Relaxed surfaces of ScRhSb (F-43m)

Miller indices refer to the conventional cell with roughly a = 6.3 Å. A slab's termination, or an adsorbate's site, needn't be the most stable one. Unless it was free, the lattice is the bulk crystal's, which may come from another functional.

A (110) slab with H added as an adsorbate (HRh8Sb8Sc8), relaxed in RPBE with the first 12 atoms held:
25
Lattice="4.5046 6.3704 0 -4.5046 6.3704 0 0 0 21.6569" pbc="T T F"
Sb 0 3.137 6.15
Sb 0 9.507 6.15
Sc 0 0.036 6.345
Sc 0 6.406 6.345
Rh -2.252 8.021 6.366
Rh 2.252 8.021 6.366
Rh 0 4.774 8.362
Sc -2.252 9.519 8.447
Sc 2.252 9.519 8.447
Rh 0 11.144 8.362
Sb -2.252 6.365 8.493
Sb 2.252 6.365 8.493
Sb 0 3.185 10.644
Sc 0 6.364 10.674
Sb 0 9.558 10.695
Sc 0 12.714 10.699
Rh -2.251 7.968 10.779
Rh 2.251 7.968 10.779
Rh 0 11.231 12.79
Sc -2.207 3.139 12.899
Sc 2.207 3.139 12.899
Rh 0 4.64 12.922
Sb -2.18 6.256 12.919
Sb 2.18 6.256 12.919
H 0 3.156 13.784
